Relaxed structures: P63mc ZnO(10-10) on Fm-3m HfO2(111)

2 cells of ZnO(10-10) on 3 of HfO2(111), with [1-213] along [1-21]; the film is strained by +2.7% and −4.5% in the plane and +1.2% along its normal. The learned potential PET-MAD placed the film on the substrate, for up to three pairs of terminations. DFT then relaxed up to 6 Å on each side of the interface, with the rest of the substrate held and the rest of the film rigid, and the same atoms of each slab alone.

The strained slab of P63mc ZnO(10-10) alone (32 O and 32 Zn atoms), relaxed in r2SCAN+rVV10:
64
Lattice="0 6.1702 0 -5.3435 -3.0851 0 0 0 34.56" pbc="T T F"
O -3.033 0.613 6.876
O -0.361 5.241 6.875
Zn -4.807 -2.468 7.235
Zn -2.135 2.159 7.235
Zn -2.038 -0.752 7.751
Zn -4.711 0.791 7.751
O -0.344 2.179 7.896
O -3.015 3.722 7.896
O -1.681 -0.139 9.677
O -4.352 1.403 9.677
Zn -0.705 1.553 9.773
Zn -3.377 3.096 9.773
O -4.346 -1.668 10.714
Zn -3.357 0.042 10.67
O -1.675 2.959 10.714
Zn -0.686 4.67 10.67
Zn -4.702 -2.292 12.535
O -3.018 0.628 12.525
Zn -2.031 2.336 12.535
O -0.347 5.255 12.525
Zn -2.03 -0.75 13.523
Zn -4.702 0.793 13.523
O -0.346 2.17 13.533
O -3.018 3.712 13.533
O -1.682 -0.143 15.359
O -4.354 1.399 15.359
Zn -0.695 1.565 15.369
Zn -3.367 3.107 15.369
O -4.354 -1.687 16.367
Zn -3.366 0.022 16.357
O -1.682 2.941 16.367
Zn -0.695 4.649 16.357
Zn -4.702 -2.292 18.203
O -3.018 0.628 18.193
Zn -2.031 2.336 18.203
O -0.347 5.255 18.193
Zn -2.03 -0.75 19.191
Zn -4.702 0.793 19.191
O -0.346 2.17 19.201
O -3.018 3.712 19.201
O -1.682 -0.143 21.026
O -4.354 1.399 21.026
Zn -0.695 1.565 21.037
Zn -3.367 3.107 21.037
O -4.354 -1.687 22.035
Zn -3.366 0.022 22.024
O -1.682 2.941 22.035
Zn -0.695 4.649 22.024
O -3.011 0.646 23.847
O -0.339 5.273 23.847
Zn -4.694 -2.271 23.89
Zn -2.022 2.356 23.89
Zn -2.04 -0.76 24.788
Zn -4.712 0.782 24.788
O -0.345 2.175 24.883
O -3.017 3.718 24.883
O -1.68 -0.134 26.664
O -4.351 1.409 26.664
Zn -0.704 1.562 26.809
Zn -3.375 3.105 26.809
Zn -3.472 -0.155 27.325
Zn -0.8 4.473 27.325
O -4.37 -1.701 27.685
O -1.698 2.926 27.685
